Relaxed crystal structures

YMnSi (P4/nmm), relaxed in PBE:
{"group": "P4/nmm", "origin": 2, "cell": {"a": 3.918, "c": 7.186}, "sites": [["Y", "2c", 0.25, 0.25, 0.3301], ["Mn", "2a", 0.75, 0.25, 0], ["Si", "2c", 0.25, 0.25, 0.7995]]}

YCo2 (P4/nmm), relaxed in PBE:
{"group": "P4/nmm", "origin": 2, "cell": {"a": 3.989, "c": 6.586}, "sites": [["Y", "2c", 0.25, 0.25, 0.3296], ["Co", "2a", 0.75, 0.25, 0], ["Co", "2c", 0.25, 0.25, 0.8115]]}

YFeNi (P4/nmm), relaxed in PBE:
{"group": "P4/nmm", "origin": 2, "cell": {"a": 3.931, "c": 6.917}, "sites": [["Y", "2c", 0.25, 0.25, 0.3316], ["Ni", "2a", 0.75, 0.25, 0], ["Fe", "2c", 0.25, 0.25, 0.8025]]}

YFeCo (P4/nmm), relaxed in PBE:
{"group": "P4/nmm", "origin": 2, "cell": {"a": 4.022, "c": 6.533}, "sites": [["Y", "2c", 0.25, 0.25, 0.3327], ["Fe", "2a", 0.75, 0.25, 0], ["Co", "2c", 0.25, 0.25, 0.811]]}
